Relaxed crystal structures

K3MoReO8 (R3m), relaxed in r2SCAN:
{"group": "R3m", "cell": {"a": 6.031, "c": 21.244}, "sites": [["K", "3a", 0, 0, 0], ["K", "3a", 0, 0, 0.187], ["K", "3a", 0, 0, 0.3928], ["Mo", "3a", 0, 0, 0.7895], ["Re", "3a", 0, 0, 0.5978], ["O", "3a", 0, 0, 0.5167], ["O", "3a", 0, 0, 0.873], ["O", "9b", 0.1586, 0.8414, 0.7604], ["O", "9b", 0.1769, 0.8231, 0.2914]]}

CsNaRe2O8 (P-3m1), relaxed in r2SCAN:
{"group": "P-3m1", "cell": {"a": 6.044, "c": 8.046}, "sites": [["Cs", "1a", 0, 0, 0], ["Na", "1b", 0, 0, 0.5], ["Re", "2d", "1/3", "2/3", 0.2511], ["O", "2d", "1/3", "2/3", 0.0362], ["O", "6i", 0.177, 0.823, 0.3198]]}

CsLiRe2O8 (P-3m1), relaxed in r2SCAN:
{"group": "P-3m1", "cell": {"a": 5.805, "c": 7.86}, "sites": [["Cs", "1a", 0, 0, 0], ["Li", "1b", 0, 0, 0.5], ["Re", "2d", "1/3", "2/3", 0.2733], ["O", "2d", "1/3", "2/3", 0.053], ["O", "6i", 0.1703, 0.8297, 0.3425]]}
